Relaxed structures: In0.4375Ga0.5625As/In0.8125Al0.1875P on In0.375Ga0.625As(001)

Each layer is strained to the substrate's lattice, and an alloy is one quasirandom cell.

A superlattice of the two layers (Al5As24Ga14In29P24), relaxed in r2SCAN:
96
Lattice="8.2222 0 0 0 8.2222 0 0 0 34.9651" pbc="T T T"
In 8.183 8.179 0.732
Ga 4.156 4.147 0.758
In 8.181 4.148 0.776
Ga 4.156 8.184 0.802
As 2.165 4.216 2.175
As 2.136 8.118 2.198
As 6.091 0 2.32
As 6.057 4.112 2.3
In 2.1 2.07 3.669
Ga 6.112 2.071 3.693
Ga 2.109 6.152 3.658
Ga 6.12 6.153 3.681
As 0.005 6.085 4.987
As 8.117 2.15 5.096
As 4.112 6.168 5.117
As 4.209 2.051 5.225
Ga 4.136 4.144 6.54
Ga 8.181 4.154 6.518
Ga 4.146 8.186 6.549
In 8.189 8.193 6.546
As 2.056 4.116 7.859
As 2.166 0.003 7.954
As 6.149 4.219 7.974
As 6.057 8.123 8.066
In 2.126 2.085 9.509
In 6.112 2.082 9.513
In 2.113 6.144 9.508
Ga 6.11 6.15 9.509
As 8.118 6.175 10.888
As 0.009 2.045 11.003
As 4.218 6.144 11.095
As 4.119 2.073 11.211
In 8.187 4.146 12.512
Ga 4.15 8.187 12.53
In 8.188 8.183 12.548
Ga 4.151 4.143 12.56
As 2.142 4.213 13.956
As 2.168 8.12 13.975
As 6.055 0.001 14.083
As 6.084 4.109 14.067
Ga 2.115 6.155 15.435
Ga 6.114 6.156 15.449
In 2.111 2.066 15.457
Ga 6.108 2.066 15.466
As 0.003 6.181 16.735
As 8.115 2.035 16.857
As 4.113 6.068 16.892
As 4.219 2.153 17.015
Al 4.148 4.151 18.436
In 8.183 4.152 18.375
In 4.145 8.18 18.431
In 8.175 8.175 18.432
P 2.145 4.118 19.722
P 6.075 4.239 19.854
P 2.058 8.219 19.858
P 6.149 8.102 19.989
In 2.091 2.097 21.276
In 6.132 2.095 21.285
In 2.087 6.127 21.291
Al 6.134 6.131 21.325
P 8.128 6.149 22.639
P 0.003 2.063 22.711
P 4.109 2.159 22.824
P 4.204 6.059 22.751
Al 4.124 4.123 24.168
In 8.208 4.124 24.171
In 4.123 8.205 24.171
In 8.206 8.201 24.169
P 2.158 4.121 25.529
P 6.061 4.109 25.553
P 6.157 -0.001 25.677
P 2.061 8.215 25.652
In 2.09 2.098 27.103
In 6.133 2.096 27.108
In 2.088 6.126 27.097
In 6.131 6.124 27.102
P -0.001 6.142 28.538
P 8.215 2.076 28.563
P 4.108 6.057 28.64
P 4.12 2.163 28.663
Al 4.122 4.125 30.031
In 4.123 8.208 30.014
In 8.2 8.207 30.024
In 8.204 4.124 30.07
P 2.178 4.109 31.398
P 2.064 0.004 31.471
P 6.037 4.204 31.471
P 6.147 8.128 31.544
In 2.124 2.074 32.927
In 6.109 2.071 32.912
In 2.118 6.15 32.917
Al 6.115 6.152 32.877
P 8.106 6.141 34.173
P 0 2.073 34.304
P 4.24 6.174 34.386
P 4.123 2.047 34.516
